Relaxed structures: amorphous SiO2/HfO2 with an oxide layer of 50% Ga and 50% La

Each slab has the added oxide between SiO2 below and HfO2 above. Learned potentials melted, quenched and relaxed it. DFT then relaxed only its middle, for up to 12 steps.

A slab (Ga4Hf24La4O108Si24), relaxed in r2SCAN:
164
Lattice="10.5 0 0 0 10.5 0 0 0 29" pbc="T T F"
O 1.71 0.561 5.092
O 2.025 3.406 5.219
O 8.828 3.955 5.53
O 2.77 6.049 5.481
O 9.518 6.581 5.471
O 4.935 7.755 5.595
O 2.35 8.626 5.599
O 10.242 9.147 5.565
Si 1.447 2 5.812
O 10.325 1.927 5.935
Si 1.227 9.735 5.935
O 7.623 1.511 6.04
Si 3.375 7.465 6.05
O 7.717 8.217 6.146
Si 2.111 4.739 6.195
Si 8.882 2.516 6.307
Si 9.522 5.212 6.314
Si 9.323 7.994 6.254
Si 6.15 8.318 6.566
O 0.576 4.932 6.694
O 5.924 9.937 6.658
Si 6.875 0.625 7.206
O 2.175 1.933 7.27
O 3.033 4.495 7.491
O 1.116 10.161 7.524
O 8.635 5.38 7.681
O 3.365 7.484 7.675
O 9.944 7.774 7.76
O 8.842 2.826 7.905
O 5.944 7.46 7.946
O 8.086 10.448 8.051
O 5.98 1.523 8.198
Si 1.67 0.915 8.422
Si 8.258 4.146 8.657
Si 4.543 7.228 8.764
O 6.67 3.954 8.88
O 0.195 1.197 9.121
Si 3.253 4.52 9.066
Si 9.299 0.268 9.237
O 2.887 0.378 9.326
Si 5.708 2.691 9.296
O 4.178 3.22 9.429
Si 9.671 7.739 9.377
O 4.192 5.813 9.484
O 1.765 4.475 9.731
O 9.391 4.36 9.835
O 4.353 8.511 9.763
O 9.791 9.319 9.778
O 0.336 6.694 9.896
O 8.334 7.198 10.134
Si 0.309 5.086 10.251
O 8.505 1.042 10.416
Si 3.539 9.79 10.384
O 6.156 2.209 10.776
O 2.279 9.164 11.205
O 4.421 0.115 11.412
Si 7.512 1.659 11.492
O 0.357 4.927 11.847
Ga 7.919 7.047 11.889
O 8.155 2.902 12.289
O 7.299 5.443 12.456
O 6.856 8.371 12.492
O 7.043 0.574 12.591
Si 1.887 8.945 12.738
O 0.332 9.443 12.894
Ga 0.482 6.263 12.978
O 1.987 7.334 13.091
Si 7.557 4.084 13.244
O 9.441 7.297 13.167
La 4.52 1.028 13.4
Si 7.006 9.65 13.438
Si 9.805 8.743 13.946
O 2.774 9.667 13.898
O 6.219 3.527 14.044
O 8.463 9.579 14.185
O 2.695 2.194 14.34
O 5.778 9.908 14.424
O 8.649 4.259 14.49
O 0.967 5.34 14.491
La 3.238 5.444 14.631
O 0.093 8.471 15.309
Si 1.997 2.302 15.763
O 0.418 2.705 15.788
Hf 10.238 4.532 15.791
La 2.135 9.024 16.031
La 7.152 3.268 16.191
O 2.877 6.829 16.212
O 2.81 3.624 16.431
O 2.222 1.027 16.779
O 5.449 1.73 16.877
O 8.69 4.862 17.149
Ga 4.316 3.151 17.32
O 5.455 4.639 17.257
O 0.677 5.414 17.316
O 7.605 2.073 18.485
O 0.484 7.516 18.522
O 7.486 10.005 18.482
O 3.883 10.157 18.52
O 0.308 2.1 18.624
Hf 2.135 6.16 18.6
O 3.99 7.33 18.576
O 0.448 10.121 18.554
Hf 5.704 0.68 18.739
Hf 9.508 5.952 18.685
O 7.38 6.893 18.672
Hf 9.198 0.626 18.947
Hf 2.142 0.881 18.903
O 3.933 2.227 18.879
Hf 5.492 5.981 18.886
O 3.522 4.856 19.305
O 0.811 5.118 19.74
O 8.943 4.396 19.879
Hf 7.442 8.473 20.022
O 5.846 4.396 20.117
Hf 0.47 8.68 20.127
Hf 3.916 8.69 20.098
Hf 7.415 3.163 20.174
Hf 0.292 3.299 20.178
O 5.721 9.649 20.204
Ga 4.117 3.404 20.326
O 9.156 9.728 20.366
O 2.192 9.879 20.366
O 5.787 1.822 20.541
O 9.243 7.196 20.496
O 2.204 7.29 20.495
O 9.148 1.9 20.615
O 2.082 2.205 20.564
O 5.651 7.178 20.601
O 0.426 3.124 22.226
O 3.932 3.12 22.232
O 7.433 3.128 22.237
O 0.431 8.37 22.222
O 3.941 8.369 22.227
O 7.448 8.376 22.231
O 0.434 0.597 22.416
O 3.939 0.593 22.419
O 7.438 0.597 22.427
O 0.436 5.842 22.424
O 3.938 5.842 22.428
O 7.437 5.848 22.434
Hf 2.185 1.709 22.705
Hf 5.688 1.712 22.718
Hf 9.185 1.716 22.711
Hf 2.187 6.955 22.709
Hf 5.688 6.96 22.716
Hf 9.19 6.963 22.713
Hf 0.433 4.372 23.816
Hf 3.933 4.371 23.82
Hf 7.434 4.378 23.824
Hf 0.437 9.624 23.806
Hf 3.939 9.623 23.81
Hf 7.443 9.625 23.816
O 2.188 0.269 24.23
O 5.688 0.269 24.24
O 9.19 0.275 24.238
O 2.178 3.075 24.18
O 5.68 3.078 24.193
O 9.186 3.082 24.189
O 2.184 5.518 24.243
O 5.682 5.521 24.248
O 9.187 5.526 24.244
O 2.187 8.327 24.175
O 5.693 8.328 24.186
O 9.197 8.332 24.188

A slab (Ga4Hf24La4O108Si24), relaxed in r2SCAN:
164
Lattice="10.5 0 0 0 10.5 0 0 0 29" pbc="T T F"
O 8.546 9.016 5.105
O 9.991 1.163 5.302
O 8.214 6.169 5.335
O 1.482 3.083 5.73
O 9.409 3.753 5.747
O 6.736 4.058 5.931
Si 7.879 7.685 5.868
Si 9.007 10.452 5.856
O 2.165 5.665 6.014
O 6.249 7.796 6.024
O 7.59 0.715 6.073
Si 10.462 2.546 6.091
Si 8.198 4.75 6.178
O 3.49 7.952 6.317
O 4.088 3.887 6.351
Si 2.477 4.132 6.498
O 5.176 10.099 6.54
Si 4.969 8.501 6.762
Si 2.273 7.023 6.912
Si 5.566 3.624 6.979
O 0.841 7.789 6.961
Si 6.334 0.602 7.092
O 9.816 9.944 7.181
O 5.664 2.043 7.292
O 8.616 7.689 7.306
O 10.492 2.224 7.674
Si 10.016 8.405 7.682
O 8.33 4.993 7.794
O 2.137 4.033 8.083
O 5.89 4.426 8.378
O 2.608 6.528 8.437
O 4.992 8.235 8.351
O 6.987 0.029 8.457
Si 0 1.511 9.119
Si 7.31 4.896 9.058
O 10.249 8.027 9.237
O 0.909 0.179 9.345
O 6.909 6.457 9.464
O 8.957 1.396 9.554
Si 1.914 3.641 9.603
Si 5.706 7.526 9.665
Si 2.942 7.333 9.83
O 2.728 8.949 9.79
Si 7.765 0.328 9.864
O 0.841 2.532 10.025
O 3.386 3.225 10.161
O 4.394 6.757 10.28
O 7.864 4.175 10.375
O 1.262 4.876 10.399
O 8.519 9.518 10.374
Si 1.67 9.927 10.59
Si 9.7 8.502 10.69
O 6.022 8.69 10.692
O 6.855 0.882 11.094
O 2.102 7.047 11.201
O 0.473 9.197 11.413
O 5.539 4.216 11.491
Si 4.093 3.541 11.572
O 9.118 7.327 11.621
O 2.585 0.211 11.681
Si 1.796 5.575 11.723
Si 7.126 4.254 11.839
O 3.177 4.777 12.204
La 5.047 9.821 12.293
O 4.175 2.263 12.524
O 7.243 5.712 12.556
Ga 7.724 1.359 12.699
O 7.602 3.151 12.846
O 9.455 1.001 12.915
Si 8.209 6.979 12.92
O 0.901 5.555 13.029
Ga 2.736 1.33 13.182
O 7.12 8.124 13.345
O 3.955 8.266 13.689
O 1.434 2.412 13.793
O 6.715 0.369 13.969
La 4.651 6.071 13.997
O 9.177 6.632 14.156
Ga 10.193 1.838 14.3
O 3.6 0.375 14.5
Hf 1.399 4.403 14.537
Ga 7.362 9.3 14.755
O 3.247 4.659 14.944
O 10.075 3.509 15.166
O 6.047 3.192 15.411
Hf 3.175 9.057 15.447
O 1.32 8.501 15.598
O 10.125 0.732 15.709
Hf 10.101 7.501 15.667
O 8.766 8.872 15.736
O 5.88 9.104 15.905
O 6.049 5.827 15.999
La 5.469 1.155 16.132
O 0.802 5.601 16.06
O 3.775 7.267 16.158
Si 6.237 4.269 16.583
Hf 9.683 4.415 16.932
Hf 5.586 7.479 17.03
Si 9.534 0.81 17.171
O 7.734 4.253 17.176
O 9.418 6.533 17.331
O 3.718 10.099 17.275
O 7.942 0.422 17.41
O 9.685 2.373 17.722
O 5.056 3.922 17.676
O 10.352 10.295 18.142
La 2.048 6.429 18.259
O 7.047 7.209 18.476
O 5.694 1.16 18.647
O 0.354 4.48 18.609
O 4.361 7.111 18.619
Hf 7.291 0.125 19.288
Hf 9.038 7.029 19.261
O 0.427 7.824 19.27
Hf 4.088 10.461 19.255
Hf 4.434 3.68 19.569
O 5.708 9.258 19.649
Hf 10.06 2.938 19.683
O 3.003 4.997 19.908
O 2.535 9.261 19.929
Hf 0.536 9.903 19.907
O 0.717 1.466 19.991
O 3.488 1.816 19.963
Hf 5.737 6.95 19.992
O 8.473 8.931 20.022
O 8.327 1.703 20.059
O 5.782 5.05 20.116
O 8.588 5.329 20.092
O 4.4 0.004 21.67
O 9.652 0.006 21.678
O 4.399 3.508 21.671
O 9.649 3.509 21.678
O 4.401 7.006 21.67
O 9.652 7.005 21.677
O 1.872 0.011 21.869
O 7.124 0.013 21.869
O 1.871 3.51 21.866
O 7.123 3.512 21.87
O 1.873 7.01 21.868
O 7.125 7.012 21.871
Hf 2.986 1.761 22.154
Hf 8.238 1.762 22.161
Hf 2.987 5.26 22.154
Hf 8.239 5.261 22.163
Hf 2.988 8.76 22.155
Hf 8.24 8.761 22.162
Hf 0.404 0.01 23.262
Hf 5.651 0.009 23.255
Hf 0.404 3.51 23.261
Hf 5.652 3.51 23.255
Hf 0.404 7.01 23.26
Hf 5.652 7.01 23.256
O 4.357 1.759 23.625
O 9.608 1.762 23.634
O 4.359 5.262 23.626
O 9.609 5.262 23.637
O 4.358 8.758 23.628
O 9.61 8.758 23.635
O 1.55 1.761 23.682
O 6.798 1.761 23.683
O 1.552 5.259 23.681
O 6.798 5.26 23.683
O 1.55 8.761 23.681
O 6.798 8.763 23.682

A slab (Ga4Hf24La4O108Si24), relaxed in r2SCAN:
164
Lattice="10.5 0 0 0 10.5 0 0 0 29" pbc="T T F"
O 1.194 2.421 5.128
O 9.444 0.815 5.488
O 1.853 4.984 5.511
O 3.773 2.955 5.553
O 1.628 7.661 5.606
Si 2.246 3.444 5.846
O 3.962 6.274 5.832
O 5.391 8.342 5.762
O 7.312 9.922 5.787
O 5.031 0.62 5.902
Si 0.433 1.247 5.95
O 1.341 10.381 5.907
O 9.752 8.802 6.077
Si 2.404 6.354 6.201
O 6.418 5.698 6.333
Si 0.856 8.887 6.344
Si 8.786 10.09 6.34
Si 5.823 9.786 6.376
Si 4.861 2.137 6.46
O 6.269 3.005 6.472
Si 5.295 6.881 6.476
Si 6.443 4.4 7.325
O 2.088 3.343 7.445
O 0.125 1.775 7.453
O 2.34 6.485 7.83
O 1.108 8.76 7.942
O 4.353 1.982 8.012
O 5.719 9.681 8.004
O 8.699 10.322 7.955
O 5.27 7.155 8.078
O 5.158 4.375 8.321
Si 0.986 2.712 8.433
O 7.704 4.504 8.356
Si 1.553 7.498 8.844
Si 5.941 8.342 8.933
O 0.121 3.906 9.081
Si 4.611 3.083 9.177
O 7.538 8.341 9.243
O 0.411 6.507 9.422
Si 8.416 9.73 9.43
O 1.371 1.721 9.649
O 3.379 3.7 10.041
Si 7.851 4.477 10.02
O 7.596 0.423 10.149
Si 0.23 5.094 10.133
O 5.581 2.303 10.195
O 1.947 8.338 10.176
O 9.823 9.348 10.153
O 5.057 8.532 10.252
O 7.935 2.99 10.65
O 9.212 5.145 10.709
O 6.694 5.324 10.807
Si 6.937 1.699 10.897
Si 0.679 9.01 10.989
Si 1.058 1.509 11.225
O 1.321 4.696 11.306
Si 2.69 3.747 11.506
O 1.177 10.428 11.632
Si 5.394 8.536 11.84
O 10.289 2.112 11.964
O 2.331 2.235 11.969
O 6.958 8.927 11.975
O 0.337 7.967 12.16
Si 6.456 5.88 12.338
O 5.268 6.958 12.337
O 6.625 1.339 12.42
O 3.628 4.282 12.676
O 4.382 9.403 12.731
O 7.817 6.451 13.03
La 9.504 4.227 13.297
O 6.061 4.647 13.337
Ga 7.733 8.279 13.464
Si 4.667 4.037 13.896
O 2.394 6.758 14.105
Hf 0.677 7.826 14.067
La 0.341 1.075 14.243
Ga 6.796 1.897 14.157
O 8.477 2.53 14.228
O 9.282 8.962 14.299
O 5.05 2.564 14.434
O 0.692 3.424 14.568
O 1.655 9.386 14.718
O 10.037 6.268 14.819
O 6.635 8.996 14.8
La 4.207 9.804 14.827
O 3.958 4.849 15.158
Si 3.345 6.385 15.33
O 4.559 7.438 15.561
O 6.772 0.764 15.86
Hf 8.262 9.662 16
O 1.972 1.361 16.055
O 9.815 0.438 16.154
Ga 8.918 6.134 16.247
O 7.802 4.698 16.445
La 1.674 3.745 16.533
O 7.826 7.616 16.576
O 2.404 6.347 16.676
Ga 5.968 7.548 16.817
Hf 0.997 0.513 17.541
O 5.267 9.245 17.524
O 10.288 6.102 17.583
O 10.39 9 17.632
O 0.148 2.466 17.729
O 5.165 2.523 17.663
O 5.577 5.919 17.733
Hf 6.306 0.768 17.834
Hf 6.675 4.047 17.916
O 2.421 9.378 17.909
Hf 1.363 7.597 17.985
O 7.867 9.996 18.068
O 7.644 2.156 18.381
O 3.054 4.277 18.744
O 2.474 1.357 18.815
O 8.118 4.385 19.231
Hf 4.068 9.171 19.215
Hf 3.899 2.526 19.29
Hf 9.463 2.575 19.26
Hf 4.253 5.842 19.298
O 2.886 7.344 19.268
Hf 9.218 9.147 19.293
Hf 9.354 5.914 19.39
O 8.175 7.493 19.414
O 5.157 0.549 19.616
O 10.239 0.598 19.608
O 0.088 4.191 19.846
O 5.44 4.155 19.785
O 0.258 7.608 19.778
O 5.284 7.679 19.81
O 4.179 2.386 21.419
O 9.429 2.387 21.418
O 4.178 5.889 21.418
O 9.428 5.889 21.416
O 4.177 9.386 21.417
O 9.428 9.389 21.416
O 1.457 2.38 21.614
O 6.706 2.381 21.614
O 1.456 5.878 21.613
O 6.707 5.879 21.616
O 1.456 9.38 21.613
O 6.706 9.38 21.613
Hf 0.343 0.63 21.902
Hf 5.593 0.629 21.901
Hf 0.344 4.13 21.902
Hf 5.594 4.131 21.903
Hf 0.344 7.63 21.9
Hf 5.593 7.63 21.902
Hf 2.929 2.379 23.004
Hf 8.18 2.38 23.003
Hf 2.928 5.879 23.003
Hf 8.18 5.88 23.002
Hf 2.929 9.378 23.002
Hf 8.179 9.38 23.002
O 1.784 0.629 23.428
O 4.225 0.631 23.374
O 7.034 0.63 23.426
O 9.475 0.635 23.375
O 1.783 4.129 23.428
O 4.224 4.134 23.375
O 7.034 4.13 23.43
O 9.475 4.135 23.372
O 1.784 7.628 23.426
O 4.224 7.634 23.375
O 7.035 7.63 23.427
O 9.475 7.635 23.372

A slab (Ga4Hf24La4O108Si24), relaxed in r2SCAN:
164
Lattice="10.5 0 0 0 10.5 0 0 0 29" pbc="T T F"
O 4.05 3.231 5.191
O 6.595 4.036 5.264
O 1.349 4.02 5.444
O 7.47 6.649 5.454
O 6.12 1.372 5.601
O 5.039 7.69 5.609
O 3.249 5.728 5.674
Si 5.555 2.891 5.776
O 6.96 9.418 5.811
Si 2.902 4.169 5.924
O 9.084 4.483 5.862
Si 7.578 5.099 6.028
Si 6.583 7.89 6.09
O 8.576 0.774 6.282
Si 0.034 3.964 6.428
Si 3.808 7.034 6.438
Si 7.029 0.372 6.537
O 2.605 8.134 6.548
O 0.008 2.388 6.816
O 0.534 10.145 6.78
Si 9.966 0.881 7.092
O 5.448 2.96 7.382
Si 1.488 8.949 7.434
O 2.979 3.756 7.515
O 0.316 5.029 7.62
O 6.995 5.216 7.563
O 6.71 7.757 7.715
O 4.504 6.445 7.812
O 0.514 7.755 7.989
O 6.599 0.377 8.161
Si 4.164 3.02 8.339
Si 6.077 6.374 8.282
O 2.411 9.719 8.519
O 9.461 0.794 8.622
Si 0.559 6.25 8.63
O 3.743 1.508 8.748
Si 2.668 0.518 9.391
O 1.377 1.485 9.469
O 1.821 5.942 9.502
O 9.62 6.301 9.502
O 4.506 3.851 9.691
Si 6.897 0.505 9.767
Si 10.344 1.334 9.87
O 6.026 6.024 9.866
O 7.484 2.005 10.103
O 9.976 2.874 10.228
O 7.881 9.845 10.343
O 5.57 0.408 10.681
Si 5.051 5.027 10.743
O 8.171 4.509 10.832
O 3.043 0.08 10.883
Si 8.494 2.943 10.922
Si 9.172 5.847 10.966
La 1.939 4.454 11.111
O 10.069 0.469 11.177
O 3.763 5.687 11.364
Si 8.989 9.789 11.544
Si 4.317 0.713 11.649
O 9.879 8.492 11.744
O 4.049 2.286 11.914
O 10.471 5.524 11.871
O 8.13 6.603 12.02
O 5.819 4.362 12.087
O 8.61 2.479 12.455
Ga 7.285 5.16 12.842
O 8.207 10.158 12.953
O 4.383 0.006 13.079
Ga 4.284 3.155 13.48
O 2.774 4.247 13.502
La 9.941 7.29 13.607
Si 9.162 2.975 13.923
O 8.61 4.504 13.985
O 5.562 8.599 14.018
O 0.267 2.756 14.138
O 6.508 6.117 14.293
O 1.349 6.443 14.317
Si 4.836 9.975 14.507
O 3.415 1.88 14.694
Si 2.426 5.338 14.661
Hf 8.229 0.012 14.844
Si 6.406 7.601 14.892
O 8.495 1.932 14.984
O 5.378 3.415 15.008
O 10.024 9.602 14.991
O 5.958 0.498 15.22
O 3.754 5.961 15.313
O 7.776 8.385 15.327
Hf 1.705 2.407 15.486
O 3.775 9.665 15.654
O 1.808 4.38 15.907
Hf 5.528 5.171 16.022
Ga 4.867 1.897 16.132
O 5.912 7.255 16.41
O 1.047 0.88 16.665
Hf 0.202 9.335 16.843
O 1.81 8.195 16.886
O 7.121 4.661 17.066
O 3.341 2.229 17.24
Ga 3.549 8.89 17.285
O 8.708 10.155 17.433
Hf 7.426 8.37 17.484
O 9.49 7.63 17.603
O 4.383 5.037 17.701
La 2.079 5.993 17.726
O 5.966 9.535 17.899
O 5.74 2.304 17.956
O 9.314 3.199 18.127
Hf 1.923 1.11 18.548
O 3.933 7.525 18.497
O 3.357 10.201 18.535
Hf 7.375 3.52 18.584
O 1.788 3.437 18.669
O 0.618 9.897 18.768
O 7.003 6.944 18.88
Hf 3.939 3.464 19.029
O 0.337 5.716 19.265
Hf 9.368 0.157 19.407
Hf 9.147 6.783 19.422
La 5.494 0.414 19.482
Hf 5.104 6.273 19.455
Hf 10.473 3.653 19.567
O 5.803 4.384 19.648
O 0.307 1.62 19.805
O 7.891 1.549 19.878
O 8.443 4.937 19.931
O 8.52 8.787 19.911
O 3.356 1.738 19.98
O 3.282 5.217 19.956
O 4.361 3.395 21.58
O 9.61 3.397 21.575
O 4.358 6.893 21.573
O 9.608 6.895 21.568
O 4.363 10.399 21.579
O 9.612 10.4 21.573
O 1.83 3.396 21.774
O 7.079 3.394 21.772
O 1.827 6.896 21.763
O 7.078 6.895 21.762
O 1.833 10.398 21.773
O 7.08 10.395 21.77
Hf 8.194 8.645 22.049
Hf 2.947 1.648 22.064
Hf 8.196 1.645 22.057
Hf 2.944 5.148 22.058
Hf 8.194 5.146 22.051
Hf 2.944 8.645 22.055
Hf 0.355 3.396 23.163
Hf 5.608 3.394 23.165
Hf 0.355 6.896 23.155
Hf 5.607 6.893 23.158
Hf 0.358 10.395 23.16
Hf 5.609 10.393 23.164
O 4.31 1.648 23.544
O 9.559 1.648 23.535
O 4.308 5.149 23.535
O 9.557 5.151 23.531
O 4.31 8.644 23.53
O 9.559 8.647 23.525
O 1.501 1.646 23.587
O 6.753 1.642 23.584
O 1.5 5.149 23.581
O 6.752 5.146 23.579
O 1.502 8.643 23.58
O 6.753 8.641 23.58

A slab (Ga4Hf24La4O108Si24), relaxed in r2SCAN:
164
Lattice="10.5 0 0 0 10.5 0 0 0 29" pbc="T T F"
O 5.556 5.339 5.248
O 2.915 6.08 5.275
O 3.831 10.454 5.288
O 4.749 7.971 5.369
O 6.627 9.704 5.391
O 1.243 9.675 5.522
O 7.293 3.114 5.8
Si 4.431 6.442 5.754
O 9.223 9.119 5.79
Si 5.069 9.499 5.827
O 1.045 4.351 5.909
O 0.517 7.113 5.907
Si 2.395 0.167 6.086
O 1.891 1.73 6.141
O 9.864 2.401 6.212
Si 6.113 4.17 6.247
Si 1.555 5.878 6.165
Si 0.204 8.68 6.299
Si 7.862 9.688 6.468
Si 0.844 2.901 6.645
O 4.822 3.277 6.719
Si 8.362 2.306 6.778
O 8.015 0.734 6.957
O 4.457 6.346 7.368
O 5.171 9.845 7.426
O 6.718 4.893 7.585
O 2.683 10.059 7.573
O 1.917 5.953 7.746
O 7.599 8.615 7.683
O 0.293 8.938 7.906
O 8.348 3.036 8.249
Si 4.509 2.993 8.299
O 0.941 3.118 8.259
Si 3.371 5.82 8.431
Si 4.021 10.445 8.408
O 3.85 1.557 8.498
Si 7.117 3.914 8.829
O 3.652 4.265 8.848
O 5.877 2.936 9.161
Si 7.588 8.794 9.33
Si 0.172 8.679 9.543
O 3.483 6.795 9.686
O 6.663 7.547 9.837
O 4.109 9.732 9.807
Si 0.792 3.12 9.872
O 9.094 8.57 9.852
O 7.108 10.189 10.049
O 7.372 4.893 10.088
O 0.772 7.285 10.198
O 1.307 4.636 10.282
O 0.823 9.947 10.323
O 1.75 1.938 10.524
O 9.85 2.924 10.47
Si 6.786 6.248 10.781
Si 1.043 5.976 11.133
Si 3.877 6.735 11.235
O 5.244 5.822 11.316
Si 1.436 0.557 11.361
Si 4.123 9.743 11.415
Si 6.89 0.445 11.515
O 7.021 2.033 11.716
O 4.146 8.184 11.841
O 5.4 0.014 11.975
O 2.531 6.134 11.964
O 2.825 10.475 11.978
O 7.685 6.491 12.063
O 0.021 5.705 12.357
La 9.326 2.51 12.562
O 7.945 10.371 12.62
O 0.572 0.864 12.666
La 5.841 3.799 13.224
O 6.501 8.348 13.537
Hf 8.87 6.107 13.63
O 8.006 4.254 13.698
Si 7.8 9.266 13.835
O 9.156 8.333 13.897
O 1.135 3.242 13.973
O 4.824 5.593 14.115
La 1.899 5.234 14.405
Hf 0.917 1.469 14.811
O 9.547 1.717 14.797
O 3.891 8.362 14.814
O 5.648 1.98 14.876
O 10.379 6.39 14.948
Hf 5.54 7.286 14.889
O 3.213 0.713 15.238
O 7.512 6.456 15.226
O 0.925 9.918 15.222
Ga 10.441 8.341 15.337
O 7.633 9.861 15.309
O 3.462 3.341 15.428
Si 4.232 1.901 15.657
Hf 2.784 9.309 16.013
La 7.675 1.484 16.079
O 1.583 7.691 16.164
O 1.088 2.035 16.795
O 1.664 4.981 16.802
O 5.983 7.806 16.87
Hf 7.998 7.059 17.025
O 9.676 8.217 17.106
O 4.416 1.863 17.296
Hf 2.905 3.666 17.377
Ga 0.788 6.519 17.386
O 9.624 5.603 17.52
O 4.388 4.894 17.703
O 3.745 8.963 17.77
O 9.071 1.626 17.937
O 7.261 5.724 18.347
O 6.643 0.376 18.622
Hf 0.567 1.567 18.653
O 7.613 8.387 18.657
Hf 5.717 8.831 18.659
O 1.488 10.258 18.776
O 1.617 7.265 18.859
O 2.39 2.467 18.956
Ga 4.062 1.613 19.171
Hf 8.993 4.945 19.233
Hf 5.612 5.048 19.186
Ga 9.327 8.65 19.205
O 7.44 3.487 19.376
Hf 7.899 1.554 19.54
Hf 2.542 8.793 19.463
O 10.111 3.3 19.697
O 4.981 7.048 19.664
O 4.334 10.342 19.745
O 4.822 3.219 19.764
O 9.603 6.891 19.805
O 9.545 10.411 19.765
O 0.961 1.622 21.363
O 6.211 1.623 21.361
O 0.962 5.123 21.365
O 6.212 5.124 21.362
O 0.965 8.617 21.367
O 6.213 8.62 21.363
O 3.684 1.631 21.556
O 8.934 1.621 21.555
O 3.683 5.133 21.558
O 8.935 5.126 21.559
O 3.684 8.628 21.558
O 8.936 8.622 21.558
Hf 4.799 3.381 21.844
Hf 10.049 3.374 21.845
Hf 4.802 6.88 21.847
Hf 10.053 6.874 21.85
Hf 4.799 10.379 21.844
Hf 10.05 10.373 21.845
Hf 2.214 1.629 22.947
Hf 7.462 1.622 22.945
Hf 7.464 5.123 22.948
Hf 7.465 8.622 22.948
Hf 2.214 5.129 22.95
Hf 2.216 8.627 22.951
O 0.918 3.379 23.32
O 6.168 3.377 23.319
O 0.922 6.873 23.326
O 6.172 6.874 23.321
O 0.918 10.379 23.32
O 6.167 10.377 23.319
O 3.36 3.38 23.371
O 8.609 3.371 23.368
O 3.366 6.881 23.377
O 8.614 6.874 23.375
O 3.36 10.38 23.369
O 8.609 10.373 23.369

A slab (Ga4Hf24La4O108Si24), relaxed in r2SCAN:
164
Lattice="10.5 0 0 0 10.5 0 0 0 29" pbc="T T F"
O 7.792 6.409 5.276
O 9.318 0.576 5.389
O 6.5 4.325 5.429
O 5.131 6.697 5.384
O 0.735 9.336 5.413
O 4.4 3.028 5.466
O 9.634 3.344 5.559
O 7.236 1.981 5.714
O 1.735 3.892 5.651
O 2.828 7.731 5.673
O 10.344 5.91 5.767
Si 6.416 5.857 5.85
Si 8.843 1.992 6.049
Si 5.953 2.95 6.03
O 9.013 8.357 6.029
Si 9.833 9.723 6.125
Si 0.259 4.372 6.17
Si 9.035 6.769 6.231
Si 2.049 9.017 6.271
Si 3.193 3.701 6.379
O 2.794 10.474 6.378
Si 3.943 6.858 6.486
O 3.531 5.275 6.86
O 3.059 2.506 7.501
O 6.294 5.914 7.48
O 9.304 1.963 7.618
O 5.747 2.725 7.62
Si 2.815 0.906 7.731
O 4.352 7.884 7.722
O 9.842 10.011 7.726
O 0.318 4.396 7.797
O 8.743 6.346 7.804
O 1.593 8.544 7.753
O 1.346 0.961 8.422
Si 10.226 0.905 8.452
O 3.918 0.04 8.616
Si 7.461 5.685 8.582
O 7.516 4.09 8.899
Si 4.292 8.931 8.929
Si 6.474 2.879 9.082
O 1.095 6.534 9.141
Si 0.726 4.984 9.219
Si 1.615 8.035 9.298
O 7.228 1.544 9.551
O 5.732 9.02 9.556
O 3.133 8.296 9.856
O 9.726 0.883 9.973
O 7.222 6.453 9.976
O 1.94 4.274 10.101
O 5.388 3.191 10.282
O 10.091 4.507 10.301
O 0.765 8.829 10.398
Si 8.239 0.835 10.621
O 7.668 9.877 10.945
Si 6.106 9.431 11.098
La 3.293 1.523 11.21
Si 0.807 4.045 11.341
Si 6.731 6.543 11.54
O 5.107 0.083 11.606
O 5.509 5.456 11.688
O 1.046 2.564 11.846
Si 5.37 3.867 11.819
O 6.101 8.005 11.877
O 8.367 1.589 12.035
Si 1.183 9.14 11.965
O 1.941 0.063 12.146
O 3.961 3.442 12.462
O 0.727 5.152 12.502
O 7.869 6.161 12.585
O 10.23 9.44 12.64
O 2.037 7.975 12.691
O 6.52 3.241 12.78
Si 7.5 2.062 13.343
La 0.384 1.416 13.821
O 6.666 0.879 14.11
Si 0.617 5.106 14.123
Ga 9.743 8.824 14.237
O 8.687 2.594 14.28
Ga 8 6.376 14.38
O 3.974 9.378 14.417
Ga 4.881 0.416 14.638
O 1.02 3.604 14.602
Hf 2.778 7.88 14.552
O 9.692 5.581 14.711
O 1.854 5.985 14.68
O 3.583 1.727 14.803
O 8.19 8.154 14.768
La 3.502 4.256 14.909
O 0.956 8.764 15.122
O 9.424 10.44 15.174
O 4.29 6.56 15.366
O 6.969 5.655 15.703
O 1.066 1.121 16.156
O 5.596 0.215 16.347
La 9.014 3.714 16.334
Hf 7.645 10.305 16.256
Ga 2.811 1.553 16.553
Hf 0.352 9.824 16.776
Hf 5.699 6.718 16.892
O 3.433 3.248 17.057
O 6.601 8.589 17.108
O 8.008 1.565 17.154
O 0.398 3.696 17.546
O 8.995 9.48 17.542
O 3.107 0.149 17.657
O 4.169 8.049 17.732
O 0.967 8.265 17.717
O 7.503 3.909 18.045
Hf 4.921 9.995 18.106
O 4.681 5.476 18.33
O 5.2 1.764 18.588
O 7.195 6.606 18.569
Hf 4.202 3.505 18.915
O 6.907 10.484 18.914
Hf 7.163 2.013 18.998
Hf 7.618 8.563 19.013
Hf 0.647 4.194 19.329
O 9.779 5.79 19.285
O 1.997 5.886 19.266
Hf 3.795 7.085 19.44
Hf 0.605 7.421 19.419
Hf 7.863 5.033 19.613
O 2.452 3.309 19.848
O 5.604 8.456 19.823
O 9.219 3.369 19.934
O 9.39 8.457 19.941
O 6.073 3.658 19.981
O 2.376 8.384 19.965
O 0.61 1.889 21.57
O 4.107 1.89 21.569
O 7.608 1.89 21.571
O 0.61 7.14 21.561
O 4.111 7.141 21.561
O 7.612 7.141 21.563
O 0.61 4.416 21.759
O 4.107 4.416 21.756
O 7.609 4.417 21.759
O 0.61 9.668 21.759
O 4.115 9.669 21.758
O 7.613 9.67 21.756
Hf 5.857 3.301 22.049
Hf 2.362 8.553 22.042
Hf 5.863 8.553 22.042
Hf 9.36 8.552 22.045
Hf 2.358 3.299 22.051
Hf 9.358 3.301 22.05
Hf 0.611 5.888 23.147
Hf 4.109 5.889 23.145
Hf 7.61 5.889 23.147
Hf 0.61 0.636 23.153
Hf 4.112 0.636 23.152
Hf 7.612 0.637 23.153
O 2.358 1.929 23.527
O 5.855 1.933 23.525
O 9.362 1.931 23.525
O 2.358 7.181 23.514
O 5.86 7.184 23.517
O 9.363 7.182 23.519
O 2.36 4.739 23.576
O 5.858 4.743 23.571
O 9.359 4.741 23.574
O 2.363 9.987 23.572
O 5.865 9.989 23.574
O 9.358 9.988 23.577
